Relaxed structures from a DFT study of hexane adsorbed on hydroxylated α-Al2O3(0001), with 15.3 bridging OH per nm²

They can include metastable forms and reference structures, such as a clean host or a free molecule. Learned potentials proposed many of the starting structures, and made any amorphous part.

The free adsorbate (C6H14), relaxed in r2SCAN+rVV10:
20
C6H14
C 3.199 -0.049 -0.172
C 1.871 0.255 0.509
C 0.668 -0.15 -0.334
C -0.668 0.149 0.334
C -1.871 -0.254 -0.509
C -3.199 0.049 0.172
H 4.047 0.248 0.447
H 3.28 0.48 -1.124
H 3.295 -1.117 -0.38
H 1.824 -0.262 1.473
H 1.808 1.325 0.734
H 0.729 -1.221 -0.56
H 0.714 0.366 -1.301
H -0.714 -0.367 1.301
H -0.729 1.221 0.56
H -1.808 -1.324 -0.735
H -1.824 0.263 -1.473
H -3.28 -0.481 1.123
H -3.296 1.117 0.381
H -4.047 -0.247 -0.448

A slab (Al49C6H35O84), relaxed in r2SCAN+rVV10 with the first 35 atoms held:
174
Lattice="12.5758 0 0 -6.2879 10.891 0 0 0 31" pbc="T T F"
Al 0.001 0 5
Al 8.085 1.556 5
Al 3.594 3.112 5
Al -0.897 4.668 5
Al 7.187 6.224 5
Al 2.696 7.78 5
Al -1.796 9.335 5
O 11.002 0.59 5.137
O 1.299 1.069 5.137
O 3.871 1.453 5.137
O 6.511 2.146 5.137
O 9.383 2.625 5.137
O -0.621 3.009 5.137
O 2.019 3.702 5.137
O 4.892 4.181 5.137
O 7.464 4.565 5.137
O -2.472 5.258 5.137
O 0.401 5.737 5.137
O 2.972 6.121 5.137
O 5.612 6.814 5.137
O -4.091 7.293 5.137
O -1.519 7.677 5.137
O 1.121 8.369 5.137
O 3.994 8.848 5.137
O 6.565 9.233 5.137
O -3.37 9.925 5.137
O -0.498 10.404 5.137
O 2.074 10.789 5.137
Al 5.391 1.038 6.002
Al 0.899 2.594 6.002
Al 8.984 4.149 6.002
Al 4.492 5.705 6.002
Al 0.001 7.261 6.002
Al -4.49 8.817 6.002
Al 3.594 10.373 6.002
Al 2.696 0.519 6.281
Al 10.78 2.075 6.281
Al 6.289 3.631 6.281
Al 1.797 5.187 6.281
Al -2.694 6.743 6.281
Al 5.39 8.299 6.281
Al 0.899 9.854 6.281
O 4.275 0.065 7.281
O 6.789 0.559 7.278
O 9.598 0.933 7.279
O -0.216 1.621 7.281
O 2.297 2.115 7.277
O 5.106 2.489 7.277
O 7.869 3.177 7.281
O 10.382 3.671 7.279
O 0.614 4.045 7.279
O 3.377 4.734 7.28
O 5.891 5.227 7.278
O 8.7 5.601 7.279
O -1.114 6.289 7.281
O 1.399 6.782 7.278
O 4.208 7.157 7.279
O 6.97 7.845 7.281
O -3.092 8.338 7.279
O -0.283 8.712 7.279
O 2.479 9.401 7.28
O 4.992 9.895 7.278
O -4.774 10.268 7.279
Al 3.594 3.111 8.148
Al 8.086 1.554 8.151
Al -0.897 4.667 8.152
Al 7.188 6.222 8.152
Al 2.696 7.778 8.151
Al -1.795 9.333 8.152
Al -6.286 10.89 8.151
Al 5.388 1.038 8.611
Al 0.895 2.594 8.611
Al 8.981 4.15 8.612
Al 4.489 5.707 8.611
Al -0.002 7.262 8.612
Al -4.494 8.817 8.612
Al 3.591 10.374 8.612
O 8.361 0.121 9.462
O 11.186 0.478 9.469
O 1.112 0.964 9.465
O 3.867 1.676 9.46
O 6.695 2.034 9.465
O 9.197 2.521 9.467
O -0.622 3.233 9.466
O 2.201 3.591 9.466
O 4.706 4.076 9.461
O 7.462 4.788 9.464
O -2.288 5.146 9.469
O 0.214 5.632 9.467
O 2.971 6.345 9.464
O 5.795 6.7 9.47
O 8.298 7.188 9.467
O -1.521 7.9 9.464
O 1.306 8.258 9.466
O 3.808 8.744 9.467
O 6.564 9.456 9.464
O -3.187 9.813 9.469
O -0.685 10.299 9.466
Al 2.695 0.517 10.384
Al 10.781 2.074 10.389
Al 6.289 3.628 10.384
Al 1.798 5.186 10.389
Al -2.694 6.742 10.388
Al 5.391 8.297 10.388
Al 0.9 9.853 10.386
Al 12.554 0.021 10.723
Al 8.064 1.575 10.721
Al 3.571 3.131 10.715
Al -0.92 4.688 10.723
Al 7.164 6.243 10.724
Al 2.673 7.801 10.723
Al -1.817 9.356 10.725
O 6.934 0.445 11.601
H 4.822 0.607 11.641
O 9.604 1.098 11.569
O -0.422 1.542 11.63
O 2.442 2.002 11.603
O 5.111 2.652 11.558
O 7.661 3.095 11.63
O -2.044 3.555 11.611
O 0.621 4.216 11.576
O 3.176 4.653 11.618
O 6.041 5.108 11.613
H 3.928 5.27 11.639
O 8.706 5.767 11.569
O -1.32 6.21 11.629
O 1.547 6.668 11.608
H -0.568 6.826 11.646
O 4.213 7.324 11.573
O 6.764 7.765 11.629
O -2.942 8.224 11.613
H 7.518 8.379 11.65
O -0.275 8.877 11.566
O 2.27 9.321 11.629
O 5.143 9.778 11.613
O -4.767 10.436 11.568
O -2.218 10.881 11.629
H 0.331 2.156 11.653
H 8.414 3.71 11.653
H 3.02 9.939 11.654
H 7.303 0.16 12.44
H 2.828 1.717 12.434
H -1.647 3.269 12.437
H 6.446 4.817 12.434
H 1.928 6.399 12.448
H -2.545 7.937 12.438
H 5.544 9.493 12.437
H 9.769 1.355 12.475
H 5.265 2.916 12.465
H 0.772 4.505 12.476
H 8.873 6.025 12.475
H 4.374 7.607 12.473
H -0.085 9.11 12.474
H -4.599 10.693 12.474
H 4.05 1.633 14.047
H 6.516 1.996 13.963
H 2.5 3.607 13.973
H 3.364 5.95 14.032
H -0.761 10.563 13.982
H 4.939 4.022 14.086
H 0.864 10.601 14.703
C 6.121 0.058 14.816
H 1.77 5.842 14.801
C 6.029 1.579 14.853
C 4.58 2.053 14.912
C 4.411 3.566 14.936
C 2.955 4.013 14.883
C 2.815 5.529 14.878
H 6.578 1.969 15.717
H 2.412 3.587 15.733
H -0.562 10.506 15.734
H 4.092 1.622 15.795
H 4.893 3.973 15.834
H 3.221 5.971 15.791

A slab (Al49C6H35O84), relaxed in r2SCAN+rVV10 with the first 35 atoms held:
174
Lattice="12.5758 0 0 -6.2879 10.891 0 0 0 31" pbc="T T F"
Al 0.001 0 5
Al 8.085 1.556 5
Al 3.594 3.112 5
Al -0.897 4.668 5
Al 7.187 6.224 5
Al 2.696 7.78 5
Al -1.796 9.335 5
O 11.002 0.59 5.137
O 1.299 1.069 5.137
O 3.871 1.453 5.137
O 6.511 2.146 5.137
O 9.383 2.625 5.137
O -0.621 3.009 5.137
O 2.019 3.702 5.137
O 4.892 4.181 5.137
O 7.464 4.565 5.137
O -2.472 5.258 5.137
O 0.401 5.737 5.137
O 2.972 6.121 5.137
O 5.612 6.814 5.137
O -4.091 7.293 5.137
O -1.519 7.677 5.137
O 1.121 8.369 5.137
O 3.994 8.848 5.137
O 6.565 9.233 5.137
O -3.37 9.925 5.137
O -0.498 10.404 5.137
O 2.074 10.789 5.137
Al 5.391 1.038 6.002
Al 0.899 2.594 6.002
Al 8.984 4.149 6.002
Al 4.492 5.705 6.002
Al 0.001 7.261 6.002
Al -4.49 8.817 6.002
Al 3.594 10.373 6.002
Al 2.696 0.519 6.281
Al 10.78 2.075 6.281
Al 6.289 3.631 6.281
Al 1.797 5.187 6.281
Al -2.694 6.742 6.281
Al 5.39 8.298 6.281
Al 0.899 9.854 6.281
O 4.275 0.066 7.281
O 6.789 0.559 7.278
O 9.598 0.933 7.279
O -0.216 1.622 7.28
O 2.297 2.115 7.278
O 5.106 2.489 7.279
O 7.868 3.177 7.281
O 10.382 3.671 7.278
O 0.615 4.045 7.279
O 3.377 4.733 7.281
O 5.89 5.227 7.278
O 8.699 5.6 7.278
O -1.114 6.289 7.281
O 1.399 6.783 7.279
O 4.208 7.156 7.279
O 6.97 7.845 7.28
O -3.092 8.338 7.278
O -0.283 8.712 7.28
O 2.478 9.401 7.28
O 4.992 9.895 7.278
O -4.774 10.268 7.278
Al 0.002 -0.001 8.149
Al 7.187 6.222 8.15
Al 8.086 1.555 8.151
Al 3.594 3.11 8.151
Al -0.898 4.667 8.151
Al 2.696 7.778 8.151
Al -1.795 9.334 8.152
Al 5.388 1.038 8.611
Al 0.895 2.595 8.612
Al 8.98 4.15 8.612
Al 4.488 5.706 8.611
Al -0.003 7.262 8.612
Al -4.493 8.817 8.611
Al 3.591 10.374 8.611
O 8.36 0.12 9.464
O 11.185 0.479 9.467
O 1.113 0.965 9.464
O 3.869 1.677 9.463
O 6.694 2.033 9.469
O 9.196 2.52 9.466
O -0.624 3.233 9.465
O 2.203 3.59 9.469
O 4.705 4.076 9.467
O 7.461 4.788 9.463
O -2.288 5.147 9.466
O 0.214 5.632 9.467
O 2.97 6.344 9.465
O 5.795 6.7 9.468
O 8.298 7.187 9.465
O -1.521 7.9 9.465
O 1.304 8.258 9.469
O 3.806 8.744 9.465
O 6.564 9.457 9.461
O -3.186 9.812 9.468
O -0.685 10.3 9.467
Al 2.697 0.518 10.384
Al 10.779 2.073 10.39
Al 6.289 3.629 10.386
Al 1.798 5.185 10.389
Al -2.695 6.74 10.388
Al 5.391 8.297 10.384
Al 0.899 9.853 10.388
Al 12.555 0.021 10.718
Al 8.062 1.576 10.723
Al 3.571 3.132 10.723
Al -0.92 4.688 10.722
Al 7.165 6.242 10.72
Al 2.673 7.8 10.722
Al -1.819 9.354 10.724
O 6.938 0.443 11.612
O 9.602 1.101 11.572
O -0.42 1.542 11.627
O 2.447 1.998 11.611
H 0.33 2.161 11.648
O 5.112 2.656 11.568
O 7.662 3.098 11.629
O -2.053 3.559 11.602
H 8.416 3.712 11.647
O 0.62 4.21 11.569
O 3.17 4.653 11.63
O 6.043 5.111 11.615
O 8.706 5.768 11.565
O -1.322 6.209 11.63
O 1.548 6.667 11.611
O 4.214 7.325 11.57
O 6.764 7.767 11.621
O -2.944 8.222 11.613
H 7.518 8.381 11.639
O -0.277 8.879 11.57
O 2.274 9.322 11.629
O 5.143 9.779 11.603
H 3.026 9.939 11.644
O -4.767 10.434 11.565
O -2.22 10.876 11.629
H 4.821 0.599 11.652
H 3.922 5.268 11.655
H -0.569 6.823 11.652
H 7.338 0.158 12.437
H 2.845 1.713 12.437
H 6.449 4.811 12.432
H 1.944 6.383 12.438
H -2.55 7.93 12.439
H 5.541 9.495 12.43
H 9.757 1.372 12.477
H 5.279 2.916 12.474
H -1.694 3.295 12.452
H 0.787 4.468 12.475
H 8.868 6.019 12.474
H 4.369 7.598 12.474
H -0.111 9.138 12.475
H -4.593 10.706 12.466
H -4.496 8.916 13.899
H 11.161 1.818 14.021
H 7.314 6.548 14
H 4.005 10.335 14.022
H -6.143 10.824 14.017
H 5.657 8.396 14.128
H -3.646 6.722 14.716
H 9.547 1.695 14.763
C 7.875 6.991 14.826
C -4.903 8.501 14.828
C 10.596 1.405 14.862
C 6.204 8.887 14.945
C 5.962 10.39 14.908
C 4.489 10.783 14.898
H -4.339 8.957 15.65
H 10.98 1.872 15.772
H 7.519 6.54 15.756
H 3.988 10.364 15.778
H -6.116 10.857 15.767
H 5.785 8.473 15.87

A slab (Al49C6H35O84), relaxed in r2SCAN+rVV10 with the first 35 atoms held:
174
Lattice="12.5758 0 0 -6.2879 10.891 0 0 0 31" pbc="T T F"
Al 0.001 0 5
Al 8.085 1.556 5
Al 3.594 3.112 5
Al -0.897 4.668 5
Al 7.187 6.224 5
Al 2.696 7.78 5
Al -1.796 9.335 5
O 11.002 0.59 5.137
O 1.299 1.069 5.137
O 3.871 1.453 5.137
O 6.511 2.146 5.137
O 9.383 2.625 5.137
O -0.621 3.009 5.137
O 2.019 3.702 5.137
O 4.892 4.181 5.137
O 7.464 4.565 5.137
O -2.472 5.258 5.137
O 0.401 5.737 5.137
O 2.972 6.121 5.137
O 5.612 6.814 5.137
O -4.091 7.293 5.137
O -1.519 7.677 5.137
O 1.121 8.369 5.137
O 3.994 8.848 5.137
O 6.565 9.233 5.137
O -3.37 9.925 5.137
O -0.498 10.404 5.137
O 2.074 10.789 5.137
Al 5.391 1.038 6.002
Al 0.899 2.594 6.002
Al 8.984 4.149 6.002
Al 4.492 5.705 6.002
Al 0.001 7.261 6.002
Al -4.49 8.817 6.002
Al 3.594 10.373 6.002
Al 2.696 0.519 6.281
Al 10.78 2.075 6.281
Al 6.289 3.631 6.281
Al 1.797 5.187 6.281
Al -2.694 6.743 6.281
Al 5.391 8.299 6.281
Al 0.899 9.854 6.281
O 4.276 0.065 7.281
O 6.789 0.559 7.279
O 9.598 0.933 7.28
O -0.216 1.621 7.281
O 2.297 2.115 7.277
O 5.107 2.489 7.278
O 7.869 3.177 7.281
O 10.382 3.671 7.278
O 0.615 4.044 7.278
O 3.378 4.733 7.28
O 5.891 5.227 7.278
O 8.7 5.6 7.279
O -1.115 6.289 7.28
O 1.399 6.783 7.277
O 4.208 7.157 7.278
O 6.97 7.845 7.281
O -3.092 8.338 7.278
O -0.284 8.712 7.279
O 2.479 9.401 7.28
O 4.992 9.895 7.279
O -4.775 10.268 7.279
Al 3.595 3.11 8.15
Al -0.897 4.667 8.15
Al 2.696 7.778 8.149
Al 8.086 1.554 8.152
Al 7.188 6.222 8.152
Al -1.795 9.334 8.152
Al -6.286 10.89 8.152
Al 5.388 1.038 8.612
Al 0.896 2.594 8.611
Al 8.98 4.15 8.612
Al 4.49 5.706 8.611
Al -0.002 7.263 8.61
Al -4.494 8.818 8.612
Al 3.591 10.374 8.612
O 8.361 0.121 9.465
O 11.186 0.478 9.47
O 1.111 0.964 9.465
O 3.87 1.676 9.462
O 6.695 2.033 9.469
O 9.197 2.521 9.468
O -0.623 3.232 9.464
O 2.204 3.59 9.465
O 4.706 4.076 9.466
O 7.462 4.788 9.465
O -2.289 5.145 9.468
O 0.213 5.632 9.462
O 2.971 6.344 9.461
O 5.796 6.701 9.469
O 8.298 7.188 9.467
O -1.521 7.9 9.463
O 1.306 8.259 9.465
O 3.808 8.744 9.466
O 6.564 9.456 9.465
O -3.186 9.812 9.469
O -0.684 10.299 9.467
Al 2.696 0.517 10.385
Al 10.781 2.074 10.388
Al 6.29 3.629 10.389
Al 1.798 5.186 10.38
Al -2.694 6.741 10.386
Al 5.392 8.297 10.389
Al 0.899 9.852 10.388
Al 12.555 0.019 10.724
Al 8.063 1.575 10.725
Al 3.572 3.131 10.72
Al -0.919 4.688 10.72
Al 7.165 6.243 10.723
Al 2.674 7.799 10.718
Al -1.818 9.356 10.725
O 6.938 0.442 11.61
O 9.606 1.1 11.57
O -0.419 1.544 11.63
O 2.444 1.999 11.6
H 0.335 2.159 11.639
O 5.111 2.655 11.57
O 7.662 3.097 11.63
O -2.041 3.556 11.614
O 0.625 4.214 11.563
O 3.169 4.654 11.626
O 6.04 5.111 11.611
O 8.707 5.767 11.569
O -1.317 6.212 11.624
O 1.54 6.67 11.594
H -0.566 6.83 11.631
O 4.212 7.321 11.569
O 6.763 7.764 11.629
O -2.942 8.222 11.611
O -0.276 8.877 11.567
O 2.272 9.318 11.63
O 5.142 9.779 11.612
O -4.768 10.435 11.57
O -2.221 10.877 11.63
H 4.82 0.601 11.653
H 8.414 3.712 11.653
H 3.921 5.27 11.651
H 7.515 8.381 11.652
H 3.024 9.934 11.654
H 7.321 0.157 12.442
H 2.824 1.704 12.431
H -1.641 3.27 12.438
H 6.433 4.826 12.439
H 1.91 6.389 12.433
H -2.549 7.938 12.44
H 5.538 9.494 12.439
H 9.77 1.361 12.476
H 5.277 2.911 12.477
H 0.797 4.476 12.468
H 8.872 6.028 12.474
H 4.378 7.576 12.476
H -0.099 9.107 12.479
H -4.598 10.692 12.476
H 2.714 3.289 13.943
H 0.983 1.452 14.022
H -0.227 6.261 13.993
H 1.456 8.12 13.955
H 2.198 5.594 14.146
H 0.298 3.846 14.271
H 2.545 0.894 14.658
C 1.714 1.587 14.824
C 0.841 7.93 14.839
H -0.007 8.622 14.809
C 2.192 3.034 14.872
C 0.366 6.482 14.888
C 1.51 5.48 14.997
C 1.05 4.027 15.052
H 2.917 3.164 15.683
H -0.307 6.343 15.743
H 1.434 8.181 15.722
H 1.234 1.298 15.762
H 2.115 5.705 15.883
H 0.531 3.839 16
